Relaxed structures from a DFT study of B on Si's site next to interstitial Mn in Si (Fd-3m)

They can include metastable forms and reference structures, such as a clean host or a free molecule. Learned potentials proposed many of the starting structures, and made any amorphous part.

A periodic cell (BMnSi255, net moment 4 μB), relaxed in DD-r2SCAN (8.5% exact exchange):
257
Lattice="-10.8755 10.8755 10.8755 10.8755 -10.8755 10.8755 10.8755 10.8755 -10.8755" pbc="T T T"
Si 9.516 9.515 -9.516
Si 8.155 10.875 -8.157
Si 6.796 9.514 -6.797
Si 12.233 9.513 -6.797
Si 10.875 5.437 -5.436
Si 8.161 8.16 -5.438
Si 5.441 10.875 -5.435
Si 4.117 4.101 -4.063
Si 14.95 4.093 -4.064
Si 6.804 6.801 -4.079
Si 12.234 6.799 -4.075
Si 9.52 9.518 -4.076
Si 6.805 12.233 -4.072
Si 10.875 2.718 -2.72
Si 16.311 2.724 -2.715
Si 8.159 5.436 -2.72
Si 13.594 5.461 -2.696
Si 5.438 8.156 -2.721
Si 10.877 8.159 -2.716
Si 8.17 10.877 -2.706
Si 5.436 13.593 -2.722
Si 4.079 1.357 -1.357
Si 14.953 1.361 -1.358
Si 6.802 4.078 -1.357
Si 12.234 4.079 -1.36
Si 4.08 6.794 -1.362
Si 9.517 6.796 -1.362
Si 6.798 9.515 -1.36
Si 12.233 9.515 -1.35
Si 4.076 12.234 -1.363
Si 6.795 14.954 -1.364
Si 0.001 0.001 0
Si 5.441 -0.001 0.002
Si 2.718 2.718 0
Si 8.16 2.718 0.002
Si 13.594 2.721 0.002
Si 5.439 5.436 0
Si 10.877 5.437 -0.002
Si 2.717 8.155 -0.002
Si 8.158 8.155 -0.003
Si 5.435 10.875 -0.004
Si 2.717 13.597 -0.005
Si 8.151 13.585 -0.011
Si 0.001 16.313 -0.002
Si 5.437 16.312 -0.001
Si 4.079 -1.359 1.361
Si 9.517 -1.361 1.36
Si 14.955 -1.36 1.358
Si 1.355 1.363 1.361
Si 6.8 1.359 1.361
Si 12.233 1.359 1.358
Si 17.671 1.361 1.36
Si 4.078 4.077 1.36
Si 9.519 4.08 1.359
Si 14.95 4.084 1.362
Si 1.357 6.797 1.359
Si 6.8 6.798 1.359
Si 12.232 6.803 1.353
Si 4.077 9.516 1.358
Si 9.523 9.511 1.351
Si 1.358 12.235 1.356
Si 6.794 12.232 1.358
Si 4.078 14.953 1.359
Si 1.359 17.672 1.36
Si 5.44 -2.721 2.72
Si 10.877 -2.722 2.721
Si 2.717 0.001 2.72
Si 8.158 -0.002 2.721
Si 13.594 0 2.719
Si -0.009 2.726 2.718
Si 5.443 2.722 2.72
Si 10.877 2.72 2.72
Si 16.311 2.721 2.719
Si 2.717 5.436 2.719
Si 13.593 5.448 2.72
Si 8.17 5.45 2.719
Si -0.003 8.157 2.718
Si 5.436 8.155 2.717
Si 10.905 8.186 2.712
Si 2.717 10.877 2.72
Si 8.155 10.863 2.704
Si -0.001 13.594 2.717
Si 5.437 13.593 2.719
Si 2.719 16.312 2.72
Si -0.004 19.027 2.72
Si 4.078 -4.079 4.08
Si 6.799 -1.363 4.081
Si 12.232 -1.36 4.081
Si -1.36 1.358 4.079
Si 4.081 1.36 4.079
Si 9.517 1.36 4.079
Si 14.955 1.359 4.08
Si -4.078 4.079 4.079
Si 1.358 4.077 4.079
Si 6.806 4.085 4.077
Si 12.238 4.082 4.075
Si -1.363 6.799 4.079
Si 4.077 6.796 4.078
Si 9.54 6.818 4.073
Si 1.358 9.513 4.08
Si 6.796 9.517 4.075
Si -1.362 12.233 4.074
Si 4.076 12.239 4.083
Si 9.488 12.235 4.062
Si 1.358 14.953 4.079
Si 6.796 14.95 4.083
Si -1.368 17.663 4.078
Si 5.436 -5.435 5.443
Si 2.719 -2.718 5.44
Si 8.157 -2.724 5.443
Si 13.592 -2.722 5.436
Si 0.002 0.001 5.438
Si 5.439 -0.002 5.44
Si 10.868 -0.002 5.445
Si -2.718 2.718 5.438
Si 2.72 2.718 5.438
Si 8.159 2.719 5.438
Si 13.593 2.72 5.436
Si -5.436 5.437 5.436
Si -0.002 5.437 5.438
Si 5.439 5.438 5.437
Si 10.879 5.443 5.434
Si -2.722 8.159 5.436
Si 2.718 8.151 5.442
Si 8.157 8.154 5.428
Si 10.896 10.824 5.414
Si -0.001 10.877 5.435
Si 5.437 10.876 5.437
Si -2.722 13.59 5.434
Si 2.719 13.602 5.447
Si -5.423 16.321 5.425
Si 9.511 -6.798 6.802
Si 6.792 -4.075 6.805
Si 12.23 -4.085 6.79
Si 4.076 -1.358 6.802
Si 9.503 -1.359 6.81
Si 14.953 -1.361 6.796
Si 1.364 1.357 6.8
Si 6.798 1.359 6.798
Si 12.234 1.36 6.796
Si -1.357 4.075 6.799
Si 4.081 4.077 6.798
Si 9.52 4.082 6.793
Si 14.954 4.08 6.794
Si -4.076 6.795 6.796
Si 1.36 6.788 6.805
Si 6.799 6.797 6.796
Si 12.24 6.818 6.773
Si -6.789 9.511 6.79
Si -1.362 9.518 6.793
Si 4.078 9.515 6.797
Si 9.521 9.501 6.793
Si -4.099 12.23 6.771
Si 1.358 12.234 6.797
Si 6.794 12.237 6.798
Si -1.362 14.951 6.794
Si 13.594 5.45 8.142
Si -2.732 10.877 8.143
Si 8.165 10.881 8.148
Si 8.152 -5.436 8.161
Si 13.586 -5.441 8.155
Si 5.432 -2.714 8.169
Si 10.87 -2.724 8.156
Si 2.719 0 8.165
Si 8.136 -0.002 8.177
Si 13.592 -0.002 8.154
Si 0.003 2.715 8.16
Si 5.439 2.717 8.157
Si 10.875 2.719 8.154
Si -2.717 5.436 8.154
Si 2.719 5.422 8.17
Si 8.159 5.438 8.154
Si -5.435 8.155 8.155
Si 0 8.16 8.152
Si 5.438 8.156 8.155
Si 10.886 8.154 8.156
Si -8.142 10.864 8.156
Si 2.719 10.875 8.158
Si -5.427 13.585 8.162
Si 9.515 -9.514 9.519
Si 6.79 -6.79 9.522
Si 12.23 -6.801 9.517
Si 9.507 -4.075 9.521
Si 12.232 -1.363 9.513
Si -1.334 1.354 9.537
Si 4.086 1.358 9.52
Si 9.514 1.359 9.515
Si 1.366 4.049 9.537
Si 6.801 4.077 9.512
Si 12.236 4.085 9.507
Si -6.797 6.798 9.513
Si -1.359 6.801 9.509
Si 4.08 6.794 9.516
Si 9.517 6.797 9.514
Si -9.512 9.517 9.517
Si -4.078 9.515 9.514
Si 1.359 9.513 9.517
Si 6.803 9.514 9.509
Si -1.367 12.233 9.508
Si 4.068 -4.04 9.554
Si 6.761 -1.351 9.552
Si 8.152 -8.152 10.877
Si 5.431 -5.425 10.882
Si 10.87 -5.436 10.876
Si 2.722 -2.659 10.934
Si 8.144 -2.714 10.881
Si 0.036 0.005 10.913
Si 5.381 -0.008 10.933
Si 10.873 -0.002 10.874
Si 2.726 2.682 10.907
Si 8.156 2.717 10.874
Si 0.013 5.446 10.861
Si 5.442 5.436 10.871
Si -8.155 8.156 10.877
Si -2.717 8.156 10.875
Si 2.721 8.153 10.877
Si 8.159 8.156 10.875
Si -0.004 10.875 10.872
Si 5.442 10.876 10.871
Si 9.501 -6.783 12.238
Si 6.759 -4.04 12.245
Si 9.511 -1.358 12.237
Si 6.792 1.358 12.227
Si -1.373 4.099 12.197
Si 4.087 4.068 12.226
Si 9.515 4.077 12.232
Si -4.076 6.794 12.233
Si 1.363 6.792 12.241
Si 6.797 6.794 12.233
Si 1.512 1.223 12.32
Si 3.918 -1.201 12.395
Si -0.031 2.704 13.517
Si 8.133 -5.415 13.594
Si 5.379 -2.659 13.591
B 2.712 -0.016 13.6
Si 8.148 0 13.594
Si 5.406 2.682 13.588
Si -2.717 5.434 13.602
Si 2.726 5.417 13.588
Si 8.143 5.422 13.594
Si 5.436 8.153 13.592
Si 1.519 -1.31 14.795
Si 3.991 1.224 14.802
Mn 1.432 1.301 14.88
Si 1.37 4.046 14.944
Si 6.776 4.049 14.947
Si 4.085 -4.073 14.956
Si 6.788 -1.361 14.955
Si -1.353 6.791 14.958
Si 4.073 6.792 14.95
Si 2.726 -2.69 16.283
Si 5.4 0.005 16.277
Si -2.718 2.719 16.319
Si 2.798 2.707 16.344
Si 0.003 5.414 16.309
Si 1.376 1.36 17.696
Si -0.006 2.718 19.03

A periodic cell (BMnSi255, charge +1, net moment 5 μB), relaxed in r2SCAN:
257
Lattice="-10.8885 10.8885 10.8885 10.8885 -10.8885 10.8885 10.8885 10.8885 -10.8885" pbc="T T T"
Si 9.527 9.526 -9.526
Si 8.166 10.889 -8.167
Si 6.805 9.527 -6.805
Si 12.249 9.524 -6.805
Si 10.889 5.443 -5.444
Si 8.169 8.167 -5.446
Si 5.449 10.889 -5.441
Si 4.127 4.109 -4.057
Si 14.968 4.097 -4.069
Si 6.811 6.808 -4.082
Si 12.25 6.805 -4.082
Si 4.084 9.529 -4.083
Si 9.53 9.527 -4.083
Si 6.813 12.249 -4.077
Si 10.889 2.722 -2.723
Si 16.333 2.728 -2.72
Si 8.169 5.441 -2.725
Si 13.611 5.467 -2.699
Si 5.445 8.167 -2.725
Si 10.889 8.164 -2.724
Si 2.721 10.888 -2.722
Si 8.179 10.887 -2.712
Si 5.443 13.608 -2.725
Si 4.08 1.36 -1.359
Si 14.973 1.361 -1.363
Si 1.36 4.079 -1.359
Si 6.811 4.084 -1.358
Si 12.25 4.084 -1.361
Si 4.087 6.804 -1.362
Si 9.529 6.802 -1.364
Si 6.807 9.527 -1.362
Si 12.251 9.52 -1.36
Si 4.083 12.249 -1.361
Si 6.802 14.973 -1.367
Si 0.001 0.001 0.003
Si 16.334 0.002 -0.002
Si 2.721 2.721 0.003
Si 8.169 2.72 0.001
Si 13.612 2.723 -0.001
Si 5.445 5.441 0.001
Si 10.889 5.442 -0.002
Si 2.72 8.164 -0.002
Si 8.165 8.16 -0.006
Si 5.444 10.885 -0.001
Si 2.721 13.613 -0.005
Si 8.157 13.597 -0.014
Si 0.002 16.329 0.001
Si 5.443 16.33 -0.001
Si 4.083 -1.361 1.362
Si 9.527 -1.36 1.36
Si 14.971 -1.36 1.361
Si 1.356 1.365 1.365
Si 6.805 1.361 1.361
Si 12.249 1.361 1.358
Si 17.695 1.361 1.36
Si 4.084 4.083 1.363
Si 9.53 4.083 1.361
Si 14.97 4.086 1.362
Si 1.36 6.803 1.36
Si 6.807 6.804 1.361
Si 12.251 6.806 1.354
Si -1.364 9.528 1.362
Si 4.082 9.527 1.361
Si 9.532 9.517 1.351
Si 1.361 12.25 1.358
Si 6.803 12.248 1.364
Si -1.362 14.968 1.361
Si 4.081 14.971 1.36
Si 1.361 17.693 1.361
Si 5.446 -2.724 2.724
Si 10.889 -2.719 2.723
Si 2.72 0.001 2.724
Si 8.166 -0.001 2.723
Si 13.609 0.001 2.723
Si -0.009 2.731 2.722
Si 5.449 2.725 2.723
Si 10.89 2.721 2.722
Si 16.333 2.723 2.721
Si 2.721 5.444 2.722
Si 13.61 5.448 2.722
Si 8.179 5.454 2.721
Si -0.002 8.165 2.721
Si 5.444 8.165 2.719
Si 10.914 8.187 2.712
Si 2.72 10.889 2.723
Si 8.171 10.876 2.71
Si 0.001 13.609 2.722
Si 5.441 13.609 2.723
Si 2.722 16.332 2.723
Si -0.003 19.05 2.723
Si 4.084 -4.085 4.084
Si 9.531 -4.081 4.084
Si 14.969 -4.081 4.082
Si 6.806 -1.363 4.084
Si 12.245 -1.358 4.088
Si -1.361 1.361 4.083
Si 4.086 1.361 4.083
Si 9.527 1.361 4.083
Si 14.975 1.361 4.084
Si -4.083 4.084 4.082
Si 1.361 4.083 4.083
Si 6.813 4.089 4.083
Si 12.252 4.082 4.08
Si -1.362 6.805 4.082
Si 4.083 6.805 4.083
Si 9.551 6.819 4.08
Si 1.361 9.524 4.084
Si 6.803 9.53 4.082
Si -1.361 12.246 4.08
Si 9.525 12.243 4.077
Si 4.079 12.254 4.088
Si 1.361 14.971 4.083
Si 6.803 14.968 4.084
Si -1.367 17.685 4.083
Si 2.723 -2.723 5.446
Si 13.609 -2.719 5.443
Si 0.001 -0.001 5.443
Si 5.444 -0.002 5.446
Si -2.721 2.722 5.444
Si 2.722 2.72 5.443
Si 8.167 2.721 5.444
Si 13.611 2.721 5.443
Si -5.443 5.442 5.444
Si 0 5.443 5.444
Si 5.443 5.441 5.442
Si 10.892 5.443 5.441
Si -2.721 8.164 5.444
Si 2.721 8.161 5.447
Si 8.157 8.152 5.431
Si 10.883 10.803 5.45
Si 0.001 10.888 5.443
Si 5.441 10.889 5.443
Si -2.721 13.607 5.441
Si -5.431 16.341 5.431
Si 5.444 -5.443 5.451
Si 8.164 -2.723 5.451
Si 10.879 0 5.453
Si 2.722 13.619 5.453
Si 9.522 -6.8 6.811
Si 6.8 -4.078 6.813
Si 12.248 -4.081 6.802
Si 4.082 -1.36 6.808
Si 9.513 -1.358 6.82
Si 1.364 1.358 6.805
Si 6.805 1.36 6.806
Si 12.249 1.361 6.805
Si -1.359 4.08 6.805
Si 4.083 4.08 6.806
Si 9.53 4.083 6.803
Si 14.971 4.083 6.802
Si -4.08 6.802 6.803
Si 1.361 6.797 6.811
Si 6.802 6.799 6.807
Si 12.252 6.819 6.782
Si -6.796 9.517 6.8
Si -1.362 9.527 6.802
Si 4.081 9.526 6.805
Si 9.501 9.483 6.831
Si -4.097 12.246 6.782
Si 1.361 12.249 6.805
Si 6.803 12.25 6.802
Si -1.361 14.969 6.803
Si 8.16 -5.438 8.173
Si 13.6 -5.443 8.168
Si 5.438 -2.716 8.179
Si 10.881 -2.723 8.168
Si 2.722 0 8.171
Si 8.143 -0.001 8.19
Si 0.003 2.718 8.165
Si 5.446 2.721 8.165
Si 10.888 2.721 8.165
Si -2.72 5.441 8.164
Si 2.723 5.431 8.176
Si 8.169 5.441 8.164
Si 13.611 5.454 8.154
Si -5.438 8.16 8.168
Si 0.002 8.167 8.163
Si 5.443 8.165 8.164
Si 10.902 8.152 8.175
Si -8.154 10.876 8.162
Si -2.732 10.887 8.154
Si 2.722 10.889 8.166
Si 8.165 10.898 8.168
Si -5.431 13.597 8.175
Si 9.531 -9.527 9.53
Si 6.8 -6.798 9.533
Si 9.519 -4.078 9.533
Si 12.249 -1.363 9.526
Si -1.338 1.358 9.541
Si 4.09 1.359 9.528
Si 9.526 1.36 9.527
Si 1.364 4.059 9.541
Si 6.808 4.081 9.524
Si 12.249 4.089 9.519
Si -6.805 6.804 9.525
Si -1.363 6.808 9.521
Si 4.083 6.803 9.527
Si 9.526 6.799 9.531
Si -9.527 9.53 9.53
Si -4.083 9.527 9.525
Si 1.361 9.527 9.527
Si 6.806 9.523 9.527
Si -1.367 12.249 9.519
Si 4.075 -4.046 9.565
Si 6.768 -1.354 9.565
Si 8.164 -8.16 10.888
Si 5.438 -5.432 10.895
Si 10.882 -5.443 10.888
Si 2.723 -2.665 10.946
Si 8.154 -2.716 10.895
Si 0.025 -0.01 10.91
Si 5.386 -0.002 10.946
Si 10.887 -0.002 10.888
Si 2.732 2.696 10.91
Si 8.168 2.721 10.887
Si 5.45 5.445 10.882
Si 0.013 5.453 10.875
Si -8.164 8.165 10.889
Si -2.72 8.167 10.888
Si 2.725 8.166 10.888
Si 8.169 8.165 10.889
Si -5.444 10.885 10.889
Si -0.003 10.889 10.884
Si 6.804 1.359 12.242
Si -1.387 4.109 12.205
Si 4.093 4.078 12.24
Si -4.083 6.804 12.245
Si 6.806 6.803 12.249
Si 9.513 -6.791 12.253
Si 6.768 -4.046 12.257
Si 1.502 1.219 12.295
Si 1.362 6.807 12.252
Si 3.926 -1.205 12.406
Si -0.006 2.727 13.525
Si 8.143 -5.421 13.61
Si 5.386 -2.665 13.609
B 2.717 0.004 13.615
Si 8.162 0 13.611
Si 5.423 2.696 13.601
Si -2.724 5.445 13.621
Si 2.734 5.439 13.598
Si 8.156 5.431 13.61
Si 5.445 8.166 13.608
Si 1.502 -1.316 14.83
Si 4.038 1.219 14.83
Mn 1.451 1.27 14.881
Si 4.09 -4.083 14.97
Si 6.804 -1.369 14.97
Si 1.367 4.085 14.965
Si 6.791 4.059 14.969
Si 2.732 -2.701 16.307
Si 5.423 -0.01 16.307
Si -2.716 2.726 16.336
Si 2.807 2.727 16.338
Si -0.004 5.438 16.336
Si 1.367 1.354 17.696
Si -0.004 2.726 19.048

A periodic cell (BMnSi255, net moment 4 μB), relaxed in r2SCAN:
257
Lattice="-10.8885 10.8885 10.8885 10.8885 -10.8885 10.8885 10.8885 10.8885 -10.8885" pbc="T T T"
Si 9.527 9.527 -9.527
Si 8.165 10.888 -8.167
Si 6.803 9.525 -6.806
Si 12.248 9.524 -6.805
Si 10.888 5.443 -5.443
Si 8.17 8.169 -5.445
Si 5.448 10.888 -5.441
Si 4.119 4.103 -4.073
Si 14.968 4.098 -4.068
Si 6.811 6.808 -4.084
Si 12.248 6.807 -4.08
Si 9.531 9.529 -4.081
Si 6.813 12.248 -4.076
Si 10.888 2.722 -2.723
Si 16.331 2.727 -2.718
Si 8.168 5.443 -2.724
Si 13.611 5.468 -2.699
Si 5.445 8.166 -2.725
Si 10.89 8.169 -2.719
Si 8.18 10.89 -2.709
Si 5.442 13.609 -2.725
Si 4.083 1.358 -1.359
Si 14.971 1.362 -1.36
Si 6.809 4.083 -1.36
Si 12.248 4.084 -1.361
Si 4.085 6.802 -1.364
Si 9.528 6.804 -1.363
Si 6.807 9.527 -1.362
Si 12.247 9.527 -1.351
Si 4.081 12.249 -1.364
Si 0 0.001 0
Si 5.447 -0.001 0.002
Si 2.721 2.721 0
Si 8.169 2.721 0.001
Si 13.61 2.725 0.002
Si 5.445 5.442 0
Si 10.89 5.444 -0.001
Si 2.72 8.164 -0.003
Si 8.167 8.165 -0.003
Si 5.442 10.888 -0.003
Si 2.721 13.614 -0.005
Si 8.162 13.601 -0.01
Si 0.001 16.333 -0.002
Si 5.444 16.331 -0.001
Si 4.084 -1.361 1.362
Si 9.529 -1.363 1.362
Si 1.356 1.365 1.363
Si 6.808 1.36 1.363
Si 12.248 1.361 1.359
Si 17.692 1.362 1.362
Si 4.083 4.082 1.361
Si 9.53 4.085 1.36
Si 14.968 4.089 1.364
Si 1.359 6.805 1.361
Si 6.808 6.806 1.36
Si 12.247 6.812 1.355
Si 4.082 9.527 1.36
Si 9.534 9.522 1.353
Si 1.36 12.25 1.357
Si 6.804 12.247 1.361
Si 4.083 14.97 1.361
Si 1.361 17.692 1.362
Si 5.446 -2.725 2.724
Si 10.89 -2.725 2.724
Si 2.72 0.001 2.723
Si 8.168 -0.002 2.724
Si 13.61 0 2.722
Si -0.01 2.73 2.722
Si 5.449 2.725 2.723
Si 10.89 2.723 2.723
Si 16.33 2.725 2.722
Si 2.721 5.443 2.722
Si 8.18 5.457 2.722
Si 13.609 5.455 2.723
Si -0.003 8.167 2.722
Si 5.443 8.166 2.72
Si 10.918 8.197 2.716
Si 2.721 10.89 2.724
Si 8.167 10.877 2.708
Si -0.001 13.61 2.72
Si 5.444 13.609 2.723
Si 2.722 16.331 2.723
Si -0.005 19.049 2.723
Si 4.083 -4.084 4.085
Si 6.808 -1.365 4.086
Si 12.246 -1.361 4.086
Si -1.362 1.36 4.084
Si 4.087 1.361 4.084
Si 9.529 1.361 4.084
Si 14.973 1.361 4.085
Si -4.083 4.084 4.084
Si 1.36 4.082 4.084
Si 6.814 4.09 4.082
Si 12.252 4.087 4.08
Si -1.365 6.807 4.084
Si 4.083 6.804 4.083
Si 9.552 6.827 4.077
Si 1.36 9.524 4.085
Si 6.804 9.529 4.08
Si -1.364 12.248 4.078
Si 9.507 12.249 4.067
Si 4.081 12.254 4.088
Si 1.36 14.971 4.084
Si 6.805 14.967 4.088
Si -1.369 17.684 4.083
Si 5.444 -5.443 5.449
Si 2.722 -2.722 5.447
Si 8.167 -2.728 5.45
Si 13.608 -2.725 5.443
Si 0.002 0.001 5.445
Si 5.445 -0.002 5.447
Si -2.721 2.722 5.445
Si 2.723 2.722 5.445
Si 8.168 2.723 5.445
Si 13.61 2.723 5.443
Si -5.443 5.444 5.442
Si -0.002 5.443 5.445
Si 5.446 5.445 5.443
Si 10.892 5.45 5.44
Si -2.726 8.169 5.442
Si 2.721 8.161 5.448
Si 8.167 8.164 5.434
Si 10.916 10.841 5.418
Si -0.001 10.89 5.442
Si 5.444 10.889 5.443
Si -2.726 13.607 5.441
Si -5.43 16.34 5.431
Si 10.881 -0.002 5.451
Si 2.722 13.618 5.454
Si 9.522 -6.806 6.811
Si 6.8 -4.08 6.814
Si 12.245 -4.09 6.798
Si 4.081 -1.36 6.811
Si 9.514 -1.36 6.818
Si 14.971 -1.363 6.804
Si 1.365 1.359 6.808
Si 6.806 1.361 6.807
Si 12.249 1.361 6.804
Si -1.358 4.08 6.808
Si 4.086 4.082 6.806
Si 9.531 4.087 6.801
Si 14.972 4.085 6.802
Si -4.081 6.804 6.804
Si 1.361 6.796 6.813
Si 6.808 6.806 6.804
Si 12.255 6.827 6.781
Si -6.797 9.522 6.799
Si -1.364 9.529 6.801
Si 4.083 9.527 6.805
Si 9.535 9.515 6.797
Si -4.105 12.244 6.779
Si 1.36 12.248 6.806
Si 6.803 12.252 6.806
Si -1.364 14.968 6.802
Si 8.162 -5.443 8.171
Si 13.602 -5.449 8.164
Si 5.439 -2.717 8.179
Si 10.883 -2.728 8.165
Si 2.722 0 8.175
Si 8.145 -0.002 8.187
Si 13.608 -0.002 8.164
Si 0.003 2.718 8.169
Si 5.446 2.72 8.167
Si 10.888 2.723 8.164
Si -2.721 5.443 8.164
Si 2.722 5.428 8.179
Si 8.169 5.444 8.163
Si 13.61 5.457 8.152
Si -5.441 8.165 8.165
Si 0 8.169 8.162
Si 5.445 8.165 8.164
Si 10.898 8.164 8.165
Si -8.153 10.876 8.166
Si -2.736 10.89 8.152
Si 2.722 10.888 8.168
Si 8.176 10.894 8.157
Si -5.435 13.601 8.17
Si 9.526 -9.525 9.53
Si 6.798 -6.798 9.534
Si 12.245 -6.809 9.528
Si 9.519 -4.08 9.533
Si 12.247 -1.365 9.524
Si -1.335 1.356 9.548
Si 4.09 1.36 9.532
Si 9.526 1.361 9.526
Si -4.085 4.083 9.523
Si 1.368 4.054 9.548
Si 6.809 4.082 9.523
Si 12.25 4.09 9.518
Si -6.805 6.806 9.525
Si -1.361 6.809 9.521
Si 4.085 6.802 9.527
Si 9.529 6.806 9.524
Si -9.524 9.528 9.528
Si -4.083 9.527 9.526
Si 1.361 9.525 9.529
Si 6.812 9.526 9.52
Si -1.368 12.248 9.519
Si 4.073 -4.044 9.566
Si 6.769 -1.352 9.564
Si 8.162 -8.161 10.89
Si 5.437 -5.431 10.895
Si 10.883 -5.442 10.889
Si 2.724 -2.661 10.948
Si 8.153 -2.717 10.894
Si 0.036 0.006 10.928
Si 5.386 -0.006 10.946
Si 10.885 -0.002 10.887
Si 2.728 2.685 10.921
Si 8.166 2.72 10.887
Si 5.448 5.442 10.884
Si 0.013 5.452 10.874
Si -8.165 8.165 10.89
Si -2.72 8.166 10.888
Si 2.724 8.162 10.89
Si 8.168 8.165 10.888
Si -0.004 10.888 10.885
Si 5.449 10.889 10.884
Si 6.8 1.36 12.242
Si -1.373 4.104 12.213
Si 4.092 4.073 12.24
Si 9.526 4.082 12.246
Si -4.08 6.802 12.248
Si 6.805 6.802 12.248
Si 4.085 9.527 12.247
Si 9.512 -6.791 12.253
Si 6.766 -4.044 12.26
Si 9.522 -1.359 12.251
Si 1.512 1.226 12.339
Si 1.365 6.8 12.255
Si 3.92 -1.199 12.412
Si -0.028 2.706 13.536
Si 8.142 -5.421 13.61
Si 5.384 -2.661 13.608
B 2.713 -0.014 13.62
Si 8.157 0 13.611
Si 5.411 2.685 13.604
Si -2.72 5.44 13.619
Si 2.728 5.422 13.604
Si 8.153 5.428 13.61
Si 5.442 8.162 13.608
Si 1.519 -1.306 14.813
Si 3.995 1.225 14.819
Mn 1.445 1.304 14.888
Si 4.088 -4.076 14.974
Si 6.795 -1.361 14.974
Si 1.371 4.047 14.961
Si 6.784 4.054 14.965
Si -1.354 6.798 14.976
Si 4.077 6.8 14.968
Si 2.727 -2.691 16.303
Si 5.405 0.006 16.297
Si -2.719 2.721 16.338
Si 0.005 5.418 16.328
Si 2.795 2.704 16.36
Si 1.376 1.36 17.716
Si -0.005 2.721 19.052
